Relaxed crystal structures

NbFe3Ni12 (P4/mmm), relaxed in r2SCAN:
{"group": "P4/mmm", "cell": {"a": 3.553, "c": 14.15}, "sites": [["Nb", "1a", 0, 0, 0], ["Fe", "1b", 0, 0, 0.5], ["Fe", "2g", 0, 0, 0.2565], ["Ni", "1c", 0.5, 0.5, 0], ["Ni", "1d", 0.5, 0.5, 0.5], ["Ni", "2h", 0.5, 0.5, 0.2537], ["Ni", "4i", 0, 0.5, 0.1308], ["Ni", "4i", 0, 0.5, 0.3772]]}

NbFe3Ni12 (Im-3m), relaxed in r2SCAN:
{"group": "Im-3m", "cell": {"a": 7.096}, "sites": [["Nb", "2a", 0, 0, 0], ["Fe", "6b", 0, 0.5, 0.5], ["Ni", "24h", 0, 0.2528, 0.2528]]}

Zr2Fe2Ni5 (C2/m), relaxed in r2SCAN:
{"group": "C2/m", "cell": {"a": 4.642, "b": 8.381, "c": 6.357, "beta": 107.63}, "sites": [["Zr", "4i", 0.3782, 0, 0.722], ["Fe", "4e", 0.25, 0.25, 0], ["Ni", "2a", 0, 0, 0], ["Ni", "8j", 0.1421, 0.1662, 0.3432]]}

Zr2FeNi6 (C2/m), relaxed in r2SCAN:
{"group": "C2/m", "cell": {"a": 4.782, "b": 8.048, "c": 6.264, "beta": 105.39}, "sites": [["Zr", "4i", 0.3952, 0, 0.7229], ["Ni", "4e", 0.25, 0.25, 0], ["Fe", "2a", 0, 0, 0], ["Ni", "8j", 0.1176, 0.1656, 0.3427]]}

Zr2Fe2Ni5 (C2/m), relaxed in r2SCAN:
{"group": "C2/m", "cell": {"a": 4.733, "b": 8.263, "c": 12.113, "beta": 95.99}, "sites": [["Zr", "4i", 0.2122, 0, 0.6281], ["Zr", "4i", 0.2686, 0, 0.8911], ["Ni", "4i", 0.2608, 0, 0.2493], ["Ni", "8j", 0.2108, 0.1666, 0.078], ["Fe", "8j", 0.299, 0.1646, 0.4236], ["Ni", "8j", 0.5059, 0.2509, 0.25]]}

Fe2Ni8Ge (C2/m), relaxed in r2SCAN:
{"group": "C2/m", "cell": {"a": 12.671, "b": 3.552, "c": 5.571, "beta": 105.36}, "sites": [["Fe", "4i", 0.275, 0, 0.354], ["Ni", "4i", 0.0922, 0, 0.4554], ["Ni", "4i", 0.1809, 0, 0.9102], ["Ni", "4i", 0.3599, 0, 0.8129], ["Ni", "4i", 0.4549, 0, 0.276], ["Ge", "2a", 0, 0, 0]]}

Fe2Ni5Ga (Fmmm), relaxed in r2SCAN:
{"group": "Fmmm", "cell": {"a": 5.04, "b": 6.927, "c": 10.237}, "sites": [["Fe", "8i", 0, 0, 0.2454], ["Ni", "4a", 0, 0, 0], ["Ni", "16j", 0.25, 0.25, 0.1254], ["Ga", "4b", 0, 0, 0.5]]}
